Relaxed surfaces of Hg2KF5 (P21/c)

Miller indices refer to the conventional cell with roughly a = 7.2 Å, b = 6.4 Å, c = 10.2 Å, beta = 89.0°. A slab's termination, or an adsorbate's site, needn't be the most stable one. Unless it was free, the lattice is the bulk crystal's, which may come from another functional.

A (010) slab (40 F, 16 Hg and 8 K atoms), relaxed in r2SCAN with the first 24 atoms held:
64
Lattice="7.2177 0 0 0.1669 10.1618 0 0 0 27.4896" pbc="T T F"
F 5.742 0.007 11.831
Hg 5.513 5.158 11.777
K 3.68 8.465 11.802
Hg 7.351 8.376 11.985
Hg 0.033 1.785 12.322
K 3.705 1.697 12.504
Hg 1.871 5.004 12.53
F 1.643 10.155 12.476
F 7.035 4.063 13.122
F 5.801 7.002 13.231
F 3.857 4.325 13.285
F 1.74 7.287 13.344
F 1.657 2.206 14.146
F 3.941 9.406 14.204
F 5.718 1.921 14.258
F 7.119 9.144 14.367
F 1.56 5.074 15.014
K 3.789 6.778 14.985
Hg 1.955 10.085 14.96
Hg 0.117 6.866 15.168
Hg 7.268 3.296 15.505
Hg 5.43 0.077 15.712
K 3.596 3.384 15.687
F 5.825 5.088 15.659
F 7.254 8.868 7.949
F 3.793 9.17 7.922
F 1.642 2.166 7.962
F 5.563 2.039 8.163
F 1.47 5.154 8.526
K 3.694 6.743 8.614
Hg 1.834 0.017 8.67
Hg 0.162 6.868 8.882
F 5.819 5.106 9.011
Hg 7.255 3.247 9.081
Hg 5.436 0.006 9.153
K 3.575 3.305 9.237
F 0.219 0.883 9.97
F 3.525 0.723 10.146
F 5.68 7.957 10.095
F 1.719 8.221 10.093
F 5.667 2.964 10.963
F 3.535 5.79 10.976
F 1.571 3.164 11.061
F 0.325 6.077 11.181
F 0.241 0.996 16.308
F 1.655 8.245 16.429
F 3.452 0.709 16.514
F 5.751 8.044 16.526
F 3.609 5.804 17.343
F 5.597 2.876 17.395
F 1.636 3.14 17.396
F 0.303 5.964 17.52
Hg 5.519 5.087 18.337
K 3.659 8.386 18.253
Hg 7.338 8.328 18.409
F 5.736 0.025 18.479
Hg 0.078 1.787 18.607
Hg 1.917 5.097 18.82
K 3.61 1.662 18.875
F 1.387 0.073 18.964
F 5.646 7.12 19.326
F 7.17 3.787 19.54
F 1.725 7.247 19.527
F 3.71 4.089 19.568

A (101) slab (40 F, 16 Hg and 8 K atoms), relaxed in r2SCAN:
64
Lattice="6.3659 0 0 0 12.3683 0 0 0 27.1452" pbc="T T F"
F 4.149 9.253 7.907
F 5.751 2.579 8.133
F 3.951 5.473 8.112
F 5.882 11.334 8.145
Hg 3.387 11.066 8.485
K 0.196 4.959 8.638
F 2.767 0.618 8.675
Hg 0.252 0.928 9.12
Hg 3.506 7.244 9.111
F 6.045 7.496 9.341
K 3.581 3.24 9.492
Hg 6.258 9.681 9.574
F 2.22 8.96 9.674
F 1.234 2.653 10.4
F 1.973 5.901 10.438
F 1.066 11.608 10.356
F 4.311 10.724 10.719
F 5.138 5.002 10.91
F 5.13 1.355 10.972
F 4.151 7.634 11.339
Hg 0.142 6.797 11.642
K 2.759 0.743 11.725
F 0.374 9.094 11.799
Hg 2.839 9.358 11.986
Hg 6.025 3.049 12.115
F 3.529 3.302 12.371
Hg 3.316 5.554 12.466
K 5.966 11.66 12.587
F 0.951 4.805 12.779
F 2.062 7.379 13.175
F 2.026 10.974 13.267
F 1.074 1.684 13.504
F 5.292 6.57 13.641
F 4.34 9.648 13.878
F 4.304 0.875 13.971
F 5.415 3.449 14.366
K 0.4 8.962 14.558
Hg 3.05 2.7 14.679
F 2.836 4.952 14.775
Hg 0.341 5.204 15.03
Hg 3.527 11.264 15.159
F 5.992 11.528 15.347
K 3.607 7.51 15.421
Hg 6.224 1.456 15.503
F 2.215 0.62 15.806
F 1.228 3.252 16.236
F 1.236 6.899 16.173
F 2.054 9.898 16.426
F 4.393 2.352 16.707
F 5.132 5.6 16.745
F 5.3 9.014 16.789
F 4.146 11.662 17.472
Hg 0.108 10.941 17.571
K 2.785 5.014 17.653
F 0.321 0.758 17.804
Hg 2.86 1.01 18.034
Hg 6.114 7.326 18.026
K 6.17 3.294 18.507
F 3.599 7.636 18.47
Hg 2.978 9.556 18.66
F 2.415 2.78 19.034
F 0.615 5.675 19.012
F 0.483 9.288 19.001
F 2.217 11.369 19.238

A (102) slab (60 F, 24 Hg and 12 K atoms), relaxed in r2SCAN with the first 32 atoms held:
96
Lattice="6.3659 0 0 0 17.5171 0 0 0 27.0811" pbc="T T F"
F 4.315 8.126 11.967
F 5.234 16.884 11.967
Hg 3.352 3.888 12.067
F 1.993 5.829 12.112
Hg 6.197 12.647 12.067
F 1.19 14.587 12.112
Hg 5.99 1.379 12.566
F 0.969 3.253 12.557
Hg 3.559 10.137 12.566
F 2.214 12.012 12.557
F 3.505 1.673 12.69
F 6.043 10.432 12.69
F 5.288 5.215 12.846
F 4.261 13.974 12.846
K 0.351 7.792 12.885
K 2.832 16.551 12.885
F 1.078 0.544 14.235
K 3.534 6.725 14.196
F 2.105 9.302 14.235
K 6.015 15.484 14.196
F 2.861 4.086 14.391
F 0.322 12.844 14.391
F 5.397 2.506 14.524
Hg 0.376 4.38 14.515
F 4.152 11.264 14.524
Hg 2.807 13.139 14.515
Hg 3.014 1.871 15.014
F 5.176 8.689 14.969
Hg 0.169 10.629 15.014
F 4.373 17.448 14.969
F 1.132 6.392 15.114
F 2.051 15.15 15.114
F 5.725 5.152 7.707
F 3.824 13.91 7.707
F 2.285 0.105 7.84
Hg 6.348 7.066 7.845
F 0.898 8.863 7.84
Hg 3.2 15.825 7.845
F 4.245 2.487 7.938
F 5.304 11.246 7.938
Hg 3.42 4.299 8.188
F 2.385 6.051 8.157
Hg 6.129 13.058 8.188
F 0.798 14.809 8.157
K 0.274 1.699 8.597
K 2.909 10.457 8.597
F 4.331 8.221 8.833
F 5.218 16.979 8.833
F 1.876 3.513 9.958
F 1.307 12.272 9.958
K 3.474 0.947 10.059
K 6.075 9.706 10.059
F 0.499 6.926 10.229
F 2.684 15.685 10.229
F 4.21 5.299 10.31
Hg 2.907 7.227 10.279
F 5.339 14.058 10.31
Hg 0.276 15.986 10.279
F 5.193 2.833 10.783
Hg 0.143 4.769 10.836
F 4.355 11.591 10.783
Hg 3.04 13.528 10.836
F 1.088 0.519 10.894
F 2.095 9.278 10.894
Hg 6.223 0.99 16.245
F 5.278 5.24 16.187
Hg 3.325 9.748 16.245
F 4.271 13.999 16.187
F 1.173 2.926 16.298
F 2.01 11.685 16.298
F 2.156 0.459 16.771
Hg 6.09 7.29 16.803
F 1.027 9.218 16.771
Hg 3.459 16.049 16.803
F 3.682 7.591 16.852
F 5.867 16.35 16.852
K 2.892 4.811 17.022
K 0.291 13.57 17.022
F 4.49 2.246 17.123
F 5.059 11.004 17.123
F 1.148 6.297 18.248
F 2.035 15.055 18.248
K 6.092 4.06 18.484
K 3.457 12.819 18.484
Hg 2.946 1.46 18.893
F 5.568 8.467 18.924
Hg 0.237 10.218 18.893
F 3.981 17.225 18.924
F 2.121 3.272 19.143
F 1.062 12.03 19.143
F 4.081 5.654 19.241
Hg 3.166 7.451 19.236
F 5.468 14.413 19.241
Hg 0.017 16.21 19.236
F 0.641 0.607 19.374
F 2.542 9.366 19.374

A (110) slab (60 F, 24 Hg and 12 K atoms), relaxed in r2SCAN with the first 38 atoms held:
96
Lattice="9.6239 0 0 0.1252 10.1624 0 0 0 29.6239" pbc="T T F"
K 9.39 6.724 12.207
F 2.435 6.948 12.22
Hg 4.423 8.324 12.296
Hg 4.124 1.735 12.554
F 6.111 3.111 12.629
K 8.781 3.335 12.643
F 1.694 1.875 12.991
F 3.433 4.017 12.987
F 8.15 0.712 13.157
F 5.23 10.117 13.643
F 7.605 5.801 13.846
Hg 0.516 0.041 13.911
Hg 5.365 4.968 13.89
F 2.672 9.109 13.92
F 0.848 5.054 14.077
F 4.729 7.257 14.389
K 7.202 8.436 14.504
F 0.201 7.928 14.633
Hg 2.304 6.839 14.688
Hg 2.032 3.271 14.936
F 4.135 2.182 14.991
K 6.757 1.675 15.12
F 9.231 2.853 15.234
F 3.488 5.056 15.547
F 1.664 1.002 15.703
Hg 8.595 5.142 15.734
Hg 3.82 10.069 15.713
F 6.355 4.31 15.778
F 8.855 10.156 15.981
F 5.81 9.399 16.467
F 0.903 6.093 16.637
F 2.642 8.235 16.633
K 5.179 6.776 16.981
F 7.849 7 16.994
Hg 0.212 8.376 17.07
Hg 9.537 1.787 17.328
F 1.901 3.163 17.403
K 4.57 3.386 17.417
F 7.917 3.81 7.572
K 3.56 3.369 7.868
Hg 8.447 1.886 7.954
F 0.968 3.198 8.248
F 5.883 1.926 8.325
F 2.894 0.557 8.369
F 9.23 0.113 8.535
Hg 9.6 4.948 9.04
F 2.221 5.795 8.951
F 6.754 9.006 9.129
F 5.22 5.035 9.2
Hg 4.864 10.134 9.161
F 8.88 6.959 9.428
K 1.723 8.395 9.41
Hg 6.485 6.792 9.931
F 4.376 7.873 9.983
Hg 6.228 3.208 10.225
K 1.42 1.65 10.37
F 8.375 2.126 10.388
F 3.841 2.864 10.436
F 7.689 4.914 10.657
Hg 3.155 5.154 10.898
Hg 8.015 10.005 10.9
F 5.896 0.9 10.976
F 0.977 4.36 11.066
F 3.429 10.149 11.253
F 0.384 9.35 11.511
F 5.112 5.978 11.837
F 6.922 8.136 11.848
F 7.038 1.974 17.776
F 8.848 4.132 17.787
F 3.952 0.76 18.112
F 1.033 10.124 18.371
F 3.359 5.751 18.558
F 8.064 9.21 18.648
Hg 5.945 0.105 18.724
Hg 1.181 4.956 18.726
F 6.271 5.196 18.967
F 0.495 7.247 19.188
F 5.585 7.985 19.236
K 2.916 8.461 19.254
Hg 7.732 6.902 19.399
F 9.584 2.238 19.641
Hg 7.475 3.319 19.693
K 2.613 1.716 20.214
F 5.08 3.152 20.196
F 8.74 5.075 20.424
F 7.206 1.104 20.495
Hg 9.221 10.139 20.462
Hg 4.36 5.162 20.584
F 2.115 4.316 20.673
F 4.73 9.997 21.088
F 8.077 8.185 21.298
F 1.443 9.553 21.255
F 3.368 6.913 21.376
Hg 5.513 8.224 21.669
K 0.776 6.742 21.756
F 6.043 6.301 22.052
